Relaxed surfaces of IrO2 (Pa-3)

Miller indices refer to the conventional cell with roughly a = 4.9 Å. A slab's termination, or an adsorbate's site, needn't be the most stable one. Unless it was free, the lattice is the bulk crystal's, which may come from another functional.

A (111) slab with Cl added as an adsorbate (ClIr16O32, net moment 5.4 μB), relaxed in r2SCAN with the first 24 atoms held:
49
Lattice="6.907 0 0 3.4535 5.9816 0 0 0 24.7498" pbc="T T F"
O 4.401 0.556 5.955
O 1.734 1.892 5.955
O 4.225 3.534 5.955
O 0 0 6.705
O 6.907 3.988 6.826
Ir 3.454 1.994 6.861
Ir 6.998 1.98 6.939
Ir 5.123 4.912 6.939
Ir 8.6 5.071 6.939
O 2.724 0.383 7.88
O 5.214 2.167 7.88
O 2.423 3.431 7.88
O 7.607 1.601 8.758
O 4.49 4.575 8.758
O 8.624 5.788 8.758
O 6.907 3.988 9.54
Ir 0 0 9.723
Ir 3.425 0.005 9.706
Ir 1.745 3.012 9.706
Ir 5.19 2.964 9.706
O 3.454 1.994 9.847
O 1.72 0.207 10.713
O 5.867 1.386 10.713
O 2.773 4.388 10.713
O 7.948 2.605 11.537
O 5.193 3.78 11.544
O 7.594 5.581 11.54
O 3.45 1.997 12.406
Ir 1.715 1.025 12.536
Ir 3.469 3.989 12.541
Ir 6.927 3.988 12.531
Ir 5.162 0.975 12.553
O 6.905 0.002 12.696
O 6.2 2.395 13.496
O 8.659 4.203 13.516
O 5.878 5.399 13.488
O 1.683 1.838 14.344
O 4.483 0.566 14.4
O 4.173 3.626 14.356
Ir 6.81 2.032 15.306
Ir 5.225 5.086 15.302
O 6.92 0.029 15.352
Ir 3.441 2.012 15.37
Ir 8.653 4.935 15.421
O 6.893 4.015 15.531
O 2.606 0.519 16.276
O 5.143 2.186 16.252
O 2.467 3.353 16.289
Cl 8.495 5.675 17.58
